Relaxed surfaces of AlSiTe3 (P-31m)

Miller indices refer to the conventional cell with roughly a = 6.9 Å, c = 7.2 Å. A slab's termination, or an adsorbate's site, needn't be the most stable one. Unless it was free, the lattice is the bulk crystal's, which may come from another functional.

A (0001) slab (4 Al, 4 Si and 12 Te atoms), relaxed in r2SCAN:
20
Lattice="6.8905 0 0 -3.4453 5.9674 0 0 0 25.2406" pbc="T T F"
Te 4.454 0 7.13
Te 1.218 2.11 7.13
Te -2.227 3.858 7.13
Si 0 0 7.757
Al 3.445 1.989 8.898
Al 0 3.978 8.898
Si 0 0 10.04
Te 2.436 0 10.667
Te -1.218 2.11 10.667
Te 2.227 3.858 10.667
Te 4.454 0 14.574
Te 1.218 2.11 14.574
Te -2.227 3.858 14.574
Si 0 0 15.2
Al 3.445 1.989 16.342
Al 0 3.978 16.342
Si 0 0 17.484
Te 2.436 0 18.111
Te -1.218 2.11 18.111
Te 2.227 3.858 18.111

A (10-13) slab (10 Al, 10 Si and 30 Te atoms), relaxed in r2SCAN:
50
Lattice="6.8905 0 0 3.4453 19.388 0 0 0 28.3101" pbc="T T F"
Te 8.424 18.167 7.259
Te 4.701 15.958 7.77
Si 7.079 16.431 8.48
Te 8.204 14.181 8.79
Al 3.474 17.951 9.068
Te 4.7 12.476 9.425
Te 1.96 -0.001 10.22
Te 7.922 10.562 10.239
Al 3.458 14.805 10.387
Si 6.747 17.292 10.569
Si 3.469 10.779 10.826
Te 4.681 8.592 11.054
Al 6.903 13.071 11.104
Te 9.133 17.446 11.398
Te 8.116 6.992 11.72
Te 5.615 15.495 11.951
Te 4.454 5.04 12.52
Al 6.898 9.395 12.637
Te 9.113 13.84 12.717
Si 3.449 11.65 12.937
Si 6.891 5.28 13.1
Te 1.216 3.09 13.325
Al 3.453 7.546 13.399
Te 5.886 11.918 13.501
Te 4.657 1.489 13.988
Te 2.234 9.942 14.323
Te 4.449 18.902 14.809
Al 3.438 3.885 14.911
Te 5.675 8.342 14.985
Si 6.89 6.152 15.21
Si 6.887 19.169 15.374
Te 8.113 16.979 15.593
Al 6.883 2.037 15.673
Te 2.437 6.391 15.79
Te 4.721 15.325 16.359
Te 5.665 4.439 16.591
Te 8.094 13.373 16.913
Al 3.433 17.748 17.207
Te 2.21 2.84 17.256
Si 3.421 0.652 17.484
Si 3.589 13.527 17.741
Al 6.878 16.014 17.923
Te 5.859 0.87 18.071
Te 4.931 11.433 18.09
Te 5.636 18.343 18.885
Al 6.862 12.869 19.242
Te 9.022 16.639 19.52
Si 3.257 14.389 19.83
Te 5.634 14.861 20.541
Te 8.802 12.653 21.051
